Crystal record: Ta2AgAl3 (P63/mmc)

The starting structure is a guess, made by putting other elements into a known structure and scaling its cell.

We optimised the atoms and lattice with plane-wave r2SCAN in our DFT code, keeping the symmetry. We then ran the hybrid HSE06 (our DFT code) on the result. For comparison we relaxed it with PBEsol (our DFT code) and the machine-learned potential SevenNet-0.

Computing times, on virtual CPUs of a shared AMD EPYC server
Method | k-points | One run
r2SCAN (our DFT code) | 7×7×4 | 43 s on 1 CPU
r2SCAN (GPAW) | 7×7×4 | not given
PBEsol (our DFT code) | 7×7×4 | 20 s on 1 CPU
r2SCAN+SOC (our DFT code) | 7×7×4 | 49 s on 2 CPUs
HSE06 (our DFT code) | 7×7×4 | 86 s on 6 CPUs
SevenNet-0 | n/a | under 1 s on 1 CPU
One run is the wall time to compute the 12-atom cell from scratch, at fixed geometry with those k-points, plus any analysis of its bands, orbitals and charges, which differs between methods.

HSE06 tends to make a metal's bands too wide and its moments too large, so a GGA is often nearer to measurement. The density of states is a broadened average over interpolated bands, and can be 20% or more from the value at the Fermi level itself.

The crystal is hexagonal (P63/mmc). Its primitive cell in POSCAR format:
Ta2AgAl3
1.0
5.1932 0 0
-2.5966 4.4974 0
0 0 8.1106
Al Ag Ta
6 2 4
Direct
0.8271 0.6541 0.25
0.1729 0.3459 0.75
0.1729 0.8271 0.75
0.8271 0.1729 0.25
0.3459 0.1729 0.25
0.6541 0.8271 0.75
0 0 0
0 0 0.5
0.3333 0.6667 0.0702
0.6667 0.3333 0.9298
0.6667 0.3333 0.5702
0.3333 0.6667 0.4298

Property | r2SCAN | HSE06 | PBEsol | SevenNet-0
Formation energy (eV/atom) | −0.274 | n/a | −0.239 | −0.173
Volume per atom (Å³) | 15.79 | n/a | 15.62 | 16.19
Bulk modulus (GPa) | n/a | n/a | 166 | 138
Density of states within 0.4 eV of E_F (states/eV per atom) | 0.26 | 0.19 | 0.31 | n/a
Shear modulus (GPa) | n/a | n/a | 104 | 44
Debye temperature from elasticity (K) | n/a | n/a | 432 | 286
Highest phonon at Γ (cm⁻¹) | n/a | n/a | 527 | 510

It has no band gap in r2SCAN, and the states at the Fermi level are mainly Ta d. It has none in HSE06 either.

At 0 K, PBEsol finds no imaginary vibration at the zone centre.